Relaxed structures: Pmn21 Cu2HgSiS4(010) on P63/mmc Zr2N2S(0001)

1 cell of Cu2HgSiS4(010) on 4 of Zr2N2S(0001), with [001] along [1-100]; the film is strained by +0.1% and −4.7% in the plane and +2.8% along its normal. The learned potential PET-MAD placed the film on the substrate, for up to three pairs of terminations. DFT then relaxed up to 6 Å on each side of the interface, with the rest of the substrate held and the rest of the film rigid, and the same atoms of each slab alone.

The interface (16 Cu, 8 Hg, 32 N, 48 S, 8 Si and 32 Zr atoms), relaxed in r2SCAN+rVV10:
144
Lattice="0 6.2557 0 -7.2234 0 0 0 0 64" pbc="T T F"
N -5.415 1.052 6.761
N -1.803 1.052 6.761
N -7.221 4.18 6.761
N -3.609 4.18 6.761
Zr -7.221 2.092 7.3
Zr -3.609 2.092 7.3
Zr -5.415 5.22 7.3
Zr -1.804 5.22 7.3
S -3.611 0.002 9.174
S 0 0.002 9.174
S -5.417 3.13 9.174
S -1.806 3.13 9.174
Zr -3.615 2.085 11.07
Zr -0.003 2.085 11.07
Zr -5.42 5.213 11.07
Zr -1.809 5.213 11.07
N -5.418 1.043 11.505
N -1.806 1.043 11.505
N -3.612 4.17 11.505
N 0 4.17 11.505
N -3.612 2.085 13.246
N 0 2.085 13.246
N -5.418 5.213 13.246
N -1.806 5.213 13.246
Zr -5.418 1.043 13.691
Zr -1.806 1.043 13.691
Zr -3.612 4.17 13.691
Zr 0 4.17 13.691
S -3.612 0 15.586
S 0 0 15.586
S -5.418 3.128 15.586
S -1.806 3.128 15.586
Zr -5.418 1.043 17.481
Zr -1.806 1.043 17.481
Zr -3.612 4.17 17.481
Zr 0 4.17 17.481
N -3.612 2.085 17.926
N 0 2.085 17.926
N -5.418 5.213 17.926
N -1.806 5.213 17.926
N -5.418 1.043 19.667
N -1.806 1.043 19.667
N -3.612 4.17 19.667
N 0 4.17 19.667
Zr -3.612 2.085 20.112
Zr 0 2.085 20.112
Zr -5.418 5.213 20.112
Zr -1.806 5.213 20.112
S -3.612 0 22.007
S 0 0 22.007
S -5.418 3.128 22.007
S -1.806 3.128 22.007
Zr -3.612 2.085 23.902
Zr 0 2.085 23.902
Zr -5.418 5.213 23.902
Zr -1.806 5.213 23.902
N -5.418 1.043 24.347
N -1.806 1.043 24.347
N -3.612 4.17 24.347
N 0 4.17 24.347
N -3.611 2.087 26.086
N -0.001 2.087 26.086
N -5.418 5.213 26.084
N -1.806 5.211 26.086
Zr -5.418 1.046 26.521
Zr -1.806 1.045 26.522
Zr -3.612 4.171 26.53
Zr 0 4.171 26.53
S -3.612 0 28.405
S -0.001 0 28.405
S -5.418 3.143 28.437
S -1.806 3.127 28.444
Zr -5.418 1.02 30.239
Zr -1.806 1.021 30.262
Zr -7.221 4.218 30.359
Zr -3.615 4.218 30.359
N -1.806 5.264 30.719
N -7.207 2.041 30.813
N -3.629 2.041 30.813
N -5.418 5.246 30.764
Cu -7.122 1.857 32.754
Cu -3.711 1.857 32.754
S -3.501 4.174 33.105
S -0.111 4.174 33.105
S -1.805 0.935 33.7
Si -1.806 5.07 33.97
S -5.417 1.419 34.239
Hg -5.417 5.223 34.342
Hg -1.806 2.06 35.998
S -1.806 4.574 36.059
Si -5.418 1.964 36.343
S -5.418 4.074 36.593
Cu -3.574 5.17 37.338
Cu -0.039 5.168 37.343
S -7.078 1.157 37.407
S -3.757 1.159 37.407
S -3.455 4.273 39.438
S -0.158 4.269 39.441
Cu -7.186 2.011 39.541
Cu -3.642 2.017 39.539
S -1.808 0.96 40.361
Si -1.809 5.089 40.513
Hg -5.418 5.176 40.793
S -5.418 1.435 40.872
S -1.805 4.563 42.592
Hg -1.801 2.047 42.677
Si -5.416 1.961 42.952
S -5.417 4.087 43.106
Cu -3.574 5.14 43.925
Cu -0.031 5.142 43.925
S -7.062 1.144 44.027
S -3.768 1.142 44.026
S -3.455 4.273 46.04
S -0.158 4.269 46.043
Cu -7.186 2.011 46.142
Cu -3.642 2.017 46.141
S -1.808 0.96 46.963
Si -1.809 5.089 47.114
Hg -5.418 5.176 47.394
S -5.418 1.435 47.474
S -1.805 4.563 49.194
Hg -1.801 2.047 49.279
Si -5.416 1.961 49.553
S -5.417 4.087 49.708
Cu -3.574 5.14 50.527
Cu -0.031 5.142 50.527
S -7.062 1.144 50.629
S -3.768 1.142 50.627
S -3.514 4.265 52.629
S -0.092 4.266 52.63
Cu -7.152 2.004 52.757
Cu -3.675 2.004 52.754
S -1.802 0.938 53.493
Si -1.805 5.064 53.608
S -5.413 1.454 54.127
Hg -5.416 5.162 54.179
S -1.802 4.44 55.648
Hg -1.804 1.888 55.873
Si -5.415 1.885 56.257
Cu -7.156 5.304 56.441
Cu -3.669 5.302 56.436
S -5.413 3.99 56.664
S -7.087 1.086 57.275
S -3.745 1.082 57.276

The strained slab of Pmn21 Cu2HgSiS4(010) alone (16 Cu, 8 Hg, 32 S and 8 Si atoms), relaxed in r2SCAN+rVV10:
64
Lattice="0 6.2557 0 -7.2234 0 0 0 0 38.4" pbc="T T F"
S -3.473 4.2 6.953
S -0.139 4.2 6.953
S -1.806 0.842 7.586
Cu -3.541 2.152 7.778
Cu -0.071 2.153 7.779
Si -1.806 4.98 7.997
Hg -5.418 5.009 8.336
S -5.417 1.298 8.568
Hg -1.805 1.989 10.067
S -1.805 4.546 10.119
Si -5.418 1.924 10.611
S -5.418 4.052 10.714
Cu -3.553 5.12 11.471
Cu -0.059 5.118 11.476
S -7.119 1.124 11.6
S -3.716 1.125 11.599
S -3.455 4.258 13.604
S -0.158 4.254 13.607
Cu -7.187 1.996 13.706
Cu -3.642 2.001 13.705
S -1.808 0.945 14.526
Si -1.809 5.074 14.678
S -5.418 1.419 15.038
Hg -5.418 5.161 14.958
Hg -1.801 2.031 16.842
S -1.805 4.548 16.758
Si -5.416 1.946 17.117
S -5.417 4.072 17.272
Cu -3.574 5.125 18.091
Cu -0.031 5.127 18.091
S -7.062 1.129 18.193
S -3.768 1.127 18.191
S -3.455 4.258 20.205
S -0.158 4.254 20.209
Cu -7.187 1.996 20.308
Cu -3.642 2.001 20.307
S -1.808 0.945 21.128
Si -1.809 5.074 21.28
S -5.418 1.419 21.639
Hg -5.418 5.161 21.56
Hg -1.801 2.031 23.444
S -1.805 4.548 23.36
Si -5.416 1.946 23.719
S -5.417 4.072 23.874
Cu -3.574 5.125 24.692
Cu -0.031 5.127 24.692
S -7.062 1.129 24.795
S -3.768 1.127 24.793
S -3.514 4.25 26.795
S -0.092 4.251 26.796
Cu -7.152 1.988 26.922
Cu -3.676 1.989 26.92
S -1.803 0.923 27.659
Si -1.805 5.048 27.773
S -5.414 1.439 28.293
Hg -5.416 5.147 28.344
S -1.802 4.425 29.814
Hg -1.805 1.873 30.038
Si -5.415 1.869 30.423
Cu -7.157 5.288 30.607
Cu -3.67 5.287 30.601
S -5.413 3.974 30.829
S -7.087 1.07 31.441
S -3.745 1.067 31.441
